Relaxed structures: In0.5625Ga0.4375As/Al0.625Ga0.375As0.125Sb0.875 on InP(110)

Each layer is strained to the substrate's lattice, and an alloy is one quasirandom cell.

Bulk Al0.625Ga0.375As0.125Sb0.875, strained in its (110) plane (10 Al, 2 As, 6 Ga and 14 Sb atoms), relaxed in r2SCAN+rVV10:
32
Lattice="8.3226 0 0 0 11.77 0 0 0 8.8065" pbc="T T T"
Al 8.319 0.033 1.102
Al 4.167 0.196 1.107
Sb 2.109 4.32 1.101
Sb 6.21 4.315 1.11
Al 4.163 5.912 1.105
Al 8.318 5.864 1.104
Sb 2.126 10.333 1.118
Sb 6.2 10.321 1.1
As 4.173 1.434 3.308
Sb 8.317 1.454 3.313
Al 2.201 2.875 3.31
Ga 6.14 2.883 3.311
Sb 4.16 7.347 3.303
Sb 8.321 7.347 3.303
Ga 2.093 8.893 3.304
Ga 6.227 8.893 3.3
Ga 8.318 0.031 5.497
Ga 4.167 0.157 5.493
Sb 2.111 4.331 5.505
Sb 6.208 4.326 5.498
Al 4.162 5.92 5.501
Al 8.318 5.867 5.501
Sb 2.111 10.334 5.492
Sb 6.214 10.322 5.503
Sb 0 1.448 7.692
As 4.161 1.418 7.698
Al 2.2 2.871 7.699
Al 6.122 2.869 7.7
Sb 4.164 7.337 7.706
Sb 8.314 7.337 7.705
Al 2.092 8.9 7.711
Ga 6.225 8.891 7.707

A superlattice of the two layers (20 Al, 36 As, 26 Ga, 18 In and 28 Sb atoms), relaxed in r2SCAN:
128
Lattice="8.3226 0 0 0 11.77 0 0 0 34.2978" pbc="T T T"
In 4.185 0.028 0.917
As 2.199 4.317 0.978
In 8.299 5.73 1
As 2.099 10.242 0.98
As 6.215 10.184 0.966
As 6.121 4.239 1.097
Ga 4.181 5.741 1.139
In 8.292 11.727 1.063
As 0.007 7.259 3.118
In 2.155 8.728 3.113
In 6.179 8.722 3.149
As 4.264 1.347 3.205
As 8.215 1.509 3.162
In 2.134 2.874 3.178
Ga 6.179 2.87 3.176
As 4.164 7.057 3.215
As 6.154 4.249 5.237
As 2.186 10.332 5.193
As 2.172 4.362 5.34
Ga 4.201 5.739 5.306
In 8.288 5.773 5.252
As 6.138 10.212 5.333
Ga 4.201 11.732 5.254
In 8.286 11.744 5.277
As 4.164 1.464 7.227
As 0.005 1.607 7.325
Ga 2.134 2.898 7.298
Ga 6.196 2.883 7.298
As 4.266 7.17 7.331
As 8.219 7.363 7.31
In 2.136 8.732 7.271
Ga 6.187 8.721 7.301
As 2.187 4.329 9.294
As 6.224 10.13 9.3
As 6.138 4.224 9.392
Ga 4.199 5.736 9.365
In 8.29 5.758 9.385
As 2.083 10.242 9.393
In 4.191 11.747 9.4
In 8.279 11.749 9.38
As 8.214 1.513 11.5
In 2.13 2.892 11.502
Ga 6.185 2.882 11.49
As 4.168 7.043 11.472
As 0.01 7.239 11.542
In 2.15 8.717 11.501
In 6.19 8.71 11.502
As 4.268 1.365 11.636
As 2.188 10.352 13.549
As 6.157 4.248 13.551
Ga 4.2 5.736 13.576
In 8.293 11.75 13.619
As 2.174 4.353 13.681
In 8.29 5.767 13.687
As 6.149 10.23 13.66
Ga 4.204 11.739 13.691
As 4.26 7.254 15.538
Ga 2.131 2.877 15.626
Ga 6.204 2.864 15.588
In 2.127 8.784 15.633
Ga 6.189 8.771 15.629
As 4.167 1.448 15.702
As 0.007 1.577 15.693
As 8.221 7.386 15.743
Al 4.18 5.998 17.632
Al 8.298 0.161 17.688
Al 8.297 5.98 17.74
Sb 6.214 10.354 17.75
Sb 2.099 4.429 17.75
Sb 6.218 4.384 17.751
Al 4.182 0.234 17.873
Sb 2.099 10.437 17.867
Sb 4.162 7.418 19.881
As 4.175 1.532 20.009
Sb 8.312 1.52 19.951
Al 2.19 2.966 19.961
Ga 6.15 2.974 19.976
Sb 8.318 7.405 19.98
Ga 2.082 8.96 20.016
Ga 6.238 8.968 19.975
Al 4.159 6.009 22.111
Ga 8.319 0.107 22.15
Ga 4.165 0.244 22.176
Sb 2.115 4.407 22.166
Sb 6.201 4.411 22.169
Al 8.319 5.934 22.169
Sb 2.115 10.408 22.194
Sb 6.208 10.401 22.175
Sb 8.321 1.534 24.344
As 4.161 1.505 24.367
Al 2.202 2.955 24.367
Al 6.119 2.955 24.376
Sb 4.161 7.399 24.351
Sb 8.313 7.415 24.359
Al 2.094 8.97 24.405
Ga 6.218 8.961 24.375
Al 8.316 0.11 26.558
Al 4.168 0.27 26.559
Sb 2.108 4.399 26.579
Sb 6.209 4.39 26.604
Al 8.315 5.938 26.552
Al 4.163 5.992 26.581
Sb 2.125 10.411 26.61
Sb 6.198 10.395 26.574
As 4.169 1.514 28.74
Sb 8.319 7.433 28.731
Sb 8.315 1.515 28.78
Al 2.194 2.947 28.788
Ga 6.14 2.955 28.816
Sb 4.159 7.427 28.792
Ga 2.091 8.976 28.804
Ga 6.225 8.977 28.786
Ga 4.164 0.244 30.897
Al 8.318 5.928 30.894
Ga 8.321 0.098 30.975
Sb 2.115 4.407 30.983
Sb 6.201 4.408 31.011
Al 4.158 6.008 31.007
Sb 2.124 10.394 31.011
Sb 6.2 10.392 31.004
As 4.165 1.545 33.035
Sb 0 1.581 33.128
Sb 8.318 7.403 33.068
Al 2.211 2.992 33.218
Al 2.106 8.937 33.239
Ga 6.211 8.909 33.195
Al 6.114 2.989 33.262
Sb 4.163 7.322 33.297
